Relaxed point defects in BiYO4 (P2/c)

Each is one defect in a periodic cell, named by the atoms that it adds and removes. Nearby atoms may have rearranged, and its site needn't be the most stable one. Unless it was free, the lattice is the bulk crystal's, which may come from another functional.

Bi in place of one O atom (Bi13O47Y12, charge +4, atomic moments summing to 0.9 μB), loosely relaxed in r2SCAN:
72
Lattice="5.5559 -5.5089 -5.5676 5.5559 5.5089 -5.5676 4.638 0 10.8159" pbc="T T T"
O 9.599 0.153 -8.551
O 12.191 -0.076 -8.077
Bi 10.8 -1.31 -7.066
Y 8.265 1.43 -7.012
O 7.045 -2.353 -6.061
O 7.14 3.145 -6.017
O 9.753 -0.089 -5.726
O 6.834 0.305 -5.459
O 9.42 2.758 -5.423
Y 8.146 -1.371 -4.338
Y 7.998 4.182 -4.203
Bi 5.43 1.157 -4.075
Bi 5.409 -4.185 -4.033
Bi 10.157 1.587 -3.902
O 6.917 -2.974 -3.408
O 6.817 2.447 -3.216
O 11.919 -0.257 -2.983
O 3.972 0.165 -2.911
O 9.55 -2.426 -2.761
O 9.129 0.17 -2.785
O 6.568 -0.248 -2.698
O 4.22 -2.636 -2.561
O 9.32 3.026 -2.563
O 4.115 2.905 -2.547
Y 8.2 -3.884 -1.948
Bi 10.645 -1.13 -1.582
Bi 5.252 -1.264 -1.399
Y 2.644 1.411 -1.354
Y 7.825 1.421 -1.408
O 6.735 -2.505 -0.572
O 11.754 -2.515 -0.558
O 14.318 -0.262 -0.553
O 6.62 3.143 -0.406
O 9.268 -0.364 -0.19
O 3.934 -0.163 -0.199
O 11.814 0.256 -0.197
O 6.533 0.198 0.027
O 9.252 2.331 0.146
O 8.97 -3.218 0.189
O 3.96 2.549 0.175
O 1.15 0.251 0.26
Bi 7.276 -4.519 0.688
Y 13.074 -1.457 1.036
Bi 10.479 1.072 1.212
Bi 5.187 1.268 1.212
Y 7.828 -1.31 1.274
Y 7.992 3.7 1.301
O 8.771 -5.177 2.135
O 11.988 -3.118 2.063
O 11.783 2.387 2.08
O 6.64 -3.093 2.151
O 6.603 2.301 2.241
O 3.854 0.227 2.428
O 9.046 0.227 2.52
O 11.627 -0.291 2.571
O 9.247 -2.569 2.791
O 6.385 -0.29 2.786
O 9.105 2.918 2.964
Bi 10.263 -1.152 3.946
Y 7.696 -4.024 4.016
Y 7.629 1.4 4.029
Bi 5.002 -1.129 4.082
Bi 10.237 4.187 4.095
O 6.365 -2.414 4.887
O 3.35 -0.373 5.062
O 8.853 -0.255 5.216
O 6.05 0.228 5.529
O 8.899 -2.983 5.594
O 9.01 2.525 5.587
Y 7.434 -1.477 6.691
Bi 4.914 1.335 6.914
O 5.812 -0.188 8.279

Bi in place of one O atom (Bi13O47Y12, charge -2, atomic moments summing to 0.9 μB), loosely relaxed in r2SCAN:
72
Lattice="5.5559 -5.5089 -5.5676 5.5559 5.5089 -5.5676 4.638 0 10.8159" pbc="T T T"
O 9.565 0.051 -8.611
O 12.16 0.198 -7.942
Y 8.23 1.419 -7
O 7.208 -2.338 -6.098
O 6.744 2.949 -5.785
O 9.611 -0.02 -5.729
O 6.757 0.263 -5.552
O 9.182 2.783 -5.455
Bi 12.251 0.688 -5.266
Y 8.21 -1.248 -4.376
Y 7.933 4.247 -4.263
Bi 5.445 1.239 -4.139
Bi 5.418 -4.162 -3.902
Bi 10.124 1.782 -3.869
O 6.884 -2.76 -3.378
O 6.499 2.735 -3.057
O 4.037 0.11 -3.011
O 9.612 -2.317 -2.876
O 12.055 -0.393 -2.901
O 6.704 0.038 -2.892
O 4.14 -2.818 -2.69
O 9.223 0.226 -2.726
O 3.881 2.786 -2.598
O 9.056 3.048 -2.631
Y 8.28 -3.669 -1.919
Bi 5.264 -1.26 -1.548
Bi 10.624 -1.106 -1.527
Bi 5.167 4.025 -1.536
Y 2.659 1.335 -1.407
Y 7.83 1.496 -1.398
O 11.956 -2.474 -0.746
O 6.718 -2.827 -0.526
O 14.29 -0.419 -0.516
O 6.883 3.342 -0.396
O 9.199 -0.169 -0.206
O 11.771 0.242 -0.162
O 9.397 -2.707 -0.091
O 3.886 -0.107 -0.108
O 6.598 0.221 -0.038
O 4.14 2.549 0.112
O 9.328 2.498 0.173
O 1.1 0.305 0.262
Y 13.017 -1.545 1.029
Bi 10.255 -4.131 1.152
Y 7.808 -1.45 1.2
Bi 5.163 1.068 1.217
Bi 10.39 1.06 1.246
Y 7.942 3.728 1.501
O 7.041 -3.419 1.949
O 11.763 -3.204 2.072
O 11.759 2.336 2.052
O 6.601 2.167 2.191
O 11.55 -0.348 2.543
O 8.965 0.129 2.477
O 3.694 0.316 2.473
O 6.222 -0.487 2.57
O 9.193 -2.598 2.742
O 9.161 2.769 2.993
Y 7.75 -4.154 3.942
Bi 10.26 -1.296 3.965
Y 7.598 1.27 3.992
Bi 10.254 4.257 3.972
Bi 4.945 -1.22 4.216
O 6.55 -2.488 4.769
O 8.808 -0.372 5.126
O 9.093 -3.044 5.463
O 3.212 0.246 5.486
O 6.096 0.236 5.595
O 8.736 2.32 5.621
Y 7.473 -1.553 6.627
O 3.674 0.083 8.038
O 6.283 -0.523 8.445

Bi in place of one Y atom (Bi13O48Y11, charge +2), loosely relaxed in r2SCAN:
72
Lattice="5.5559 -5.5089 -5.5676 5.5559 5.5089 -5.5676 4.638 0 10.8159" pbc="T T T"
O 9.671 0.246 -8.438
Bi 10.883 -1.201 -7.044
Y 8.248 1.474 -6.99
O 7.014 -2.364 -5.94
O 6.871 3.033 -5.941
O 9.435 -0.359 -5.712
O 12.018 0.244 -5.622
O 6.931 0.239 -5.396
O 9.446 2.446 -5.306
Bi 8.103 -1.459 -4.257
Bi 10.725 1.226 -4.289
Y 8.106 4.043 -4.256
Bi 5.47 -4.361 -4.208
Bi 5.487 1.225 -4.226
O 6.835 -3.053 -3.31
O 6.764 2.446 -3.21
O 9.284 0.236 -3.118
O 11.896 -0.225 -2.857
O 4.195 0.244 -2.892
O 6.777 -0.36 -2.803
O 6.691 5.268 -2.773
O 9.196 -2.363 -2.574
O 9.338 3.033 -2.573
O 4.062 -2.463 -2.455
O 4.037 3.043 -2.425
Y 7.935 -4.07 -1.514
Bi 5.33 -1.198 -1.472
Bi 10.586 -1.188 -1.548
Y 7.96 1.474 -1.526
Y 2.72 1.439 -1.434
O 11.865 -2.455 -0.605
O 6.616 -2.467 -0.52
O 6.596 3.048 -0.491
O 14.46 -0.259 -0.373
O 9.2 -0.229 -0.339
O 3.962 -0.241 -0.177
O 6.54 0.249 -0.075
O 11.792 0.247 -0.103
O 9.175 -3.048 0.135
O 1.298 0.266 0.054
O 9.12 2.459 0.187
O 3.819 2.456 0.364
Y 13.037 -1.465 1.124
Y 7.811 -1.465 1.177
Bi 10.424 1.218 1.152
Y 7.784 4.044 1.215
Bi 5.184 1.146 1.261
O 11.731 2.459 2.112
O 6.518 -3.075 2.199
O 11.671 -3.047 2.167
O 6.406 2.464 2.242
O 9.055 -5.256 2.445
O 9.057 0.245 2.406
O 11.646 -0.228 2.639
O 3.802 0.266 2.567
O 6.385 -0.259 2.673
O 8.98 -2.455 2.906
O 8.972 3.067 2.924
Bi 10.262 -1.192 3.85
Y 7.645 -4.048 3.95
Y 7.647 1.462 3.919
Bi 10.272 4.335 3.873
Bi 5.02 -1.175 3.995
O 6.323 -2.439 4.945
O 8.952 -0.225 5.156
O 3.631 -0.254 5.28
O 6.24 0.254 5.426
O 8.888 -3.044 5.625
O 8.774 2.434 5.67
Y 7.511 -1.464 6.655
Bi 4.868 1.179 6.718
O 6.106 -0.254 8.156

Bi in place of one Y atom (Bi25O96Y23, charge +1, atomic moments summing to 0.9 μB), relaxed in r2SCAN:
144
Lattice="-5.8618 0 11.0288 -4.9439 11.0177 -5.3548 -4.9439 -11.0177 -5.3548" pbc="T T T"
O -8.675 -3.057 -8.38
O -8.654 2.436 -8.41
O -8.758 -0.244 -7.903
Y -7.5 -4.042 -6.669
Bi -10.126 -1.188 -6.611
Y -7.499 1.434 -6.645
O -8.83 -2.446 -5.65
O -8.824 3.045 -5.662
O -6.235 -5.76 -5.424
O -6.242 -0.263 -5.427
O -6.24 5.253 -5.44
O -11.489 -0.257 -5.322
O -8.899 -5.258 -5.173
O -8.901 0.25 -5.171
O -6.289 -8.57 -4.962
O -6.316 -3.063 -4.957
O -6.295 2.438 -4.977
O -6.307 7.951 -4.953
Bi -5.039 -9.867 -3.996
Bi -5.031 -4.318 -3.987
Bi -5.016 1.171 -3.991
Bi -5.021 6.692 -3.981
Y -7.646 -6.982 -3.934
Bi -10.27 -4.335 -3.883
Y -7.65 -1.467 -3.932
Bi -10.271 1.179 -3.883
Y -7.639 4.035 -3.947
O -3.726 -3.086 -3.018
O -3.726 2.437 -3.03
O -8.98 -3.071 -2.918
O -8.983 2.447 -2.92
O -6.404 -10.771 -2.698
O -6.368 -5.264 -2.686
O -6.389 0.253 -2.701
O -6.392 5.758 -2.705
O -3.786 -5.811 -2.558
O -3.801 -0.267 -2.551
O -11.641 0.25 -2.595
O -9.043 5.243 -2.455
O -3.802 5.252 -2.55
O -9.048 -5.773 -2.44
O -9.052 -0.256 -2.443
O -6.449 -7.972 -2.229
O -6.456 -2.457 -2.228
O -6.46 3.058 -2.231
O -6.464 8.564 -2.225
O -11.71 -2.446 -2.115
O -11.718 3.045 -2.103
Y -2.547 -4.042 -1.3
Bi -5.174 -1.188 -1.259
Y -2.551 1.456 -1.312
Bi -5.173 4.323 -1.26
Y -7.804 -9.559 -1.201
Bi -5.185 -6.706 -1.241
Y -7.799 -4.052 -1.203
Bi -10.415 -1.188 -1.154
Y -7.792 1.459 -1.209
Bi -10.411 4.312 -1.172
Y -7.797 6.967 -1.207
Y -13.042 1.434 -1.119
O -3.886 -2.452 -0.294
O -3.879 3.061 -0.298
O -9.138 -7.959 -0.18
O -9.132 -2.454 -0.186
O -9.149 3.046 -0.182
O -9.141 8.56 -0.182
O -1.29 -0.265 -0.072
O -6.553 -5.776 0.043
O -6.543 -0.264 0.03
O -6.549 5.245 0.029
O -11.781 -0.244 0.138
O -11.809 5.208 0.146
O -3.964 -5.263 0.166
O -3.955 0.251 0.18
O -9.204 -5.26 0.294
O -9.193 0.247 0.287
O -9.226 5.753 0.276
O -14.455 0.269 0.385
O -6.614 -8.571 0.51
O -6.616 -3.075 0.509
O -6.618 2.438 0.509
O -6.616 7.947 0.507
O -11.864 -3.056 0.615
O -11.89 2.434 0.647
Y -2.71 -1.473 1.42
Y -7.959 -6.983 1.535
Bi -5.326 -4.336 1.471
Y -7.944 -1.473 1.524
Bi -5.327 1.175 1.472
Y -7.951 4.036 1.523
Y -7.948 9.551 1.521
Bi -10.575 -4.326 1.571
Y -13.201 -1.458 1.632
Bi -10.556 1.151 1.586
Bi -13.202 4.009 1.631
Bi -10.564 6.698 1.576
O -4.037 -3.075 2.435
O -4.035 2.438 2.435
O -9.289 -3.067 2.543
O -9.281 7.955 2.548
O -9.301 -8.579 2.567
O -9.308 2.448 2.552
O -6.689 -5.263 2.777
O -6.699 0.251 2.764
O -6.698 5.759 2.762
O -11.945 -5.253 2.869
O -4.11 -0.263 2.915
O -11.947 0.269 2.878
O -11.949 5.766 2.857
O -9.357 -5.765 3.03
O -9.363 -0.265 3.016
O -9.361 5.258 3.014
O -9.355 10.755 3.017
O -6.767 -2.452 3.239
O -6.775 3.061 3.242
O -12.023 -2.441 3.344
O -12.043 3.091 3.343
Y -8.104 -4.041 4.245
Bi -5.479 -1.188 4.203
Bi -5.48 4.323 4.203
Bi -10.747 -6.67 4.297
Bi -10.733 -1.188 4.315
Y -8.101 1.456 4.257
Bi -10.712 4.348 4.321
Y -8.095 6.976 4.259
Bi -10.727 9.83 4.303
O -9.416 -7.927 5.274
O -9.45 -2.461 5.279
O -9.443 3.062 5.268
O -9.436 8.577 5.275
O -6.851 -0.267 5.496
O -6.851 5.252 5.495
O -4.264 0.253 5.646
O -9.511 0.246 5.745
O -9.514 5.766 5.749
O -9.51 -5.251 5.761
O -6.926 -3.086 5.962
O -6.926 2.436 5.974
Bi -5.637 1.171 6.937
Y -8.257 -1.474 6.986
Y -8.258 4.042 6.986
O -7.004 0.246 8.228
O -7.066 -2.461 8.694
O -7.073 3.062 8.705
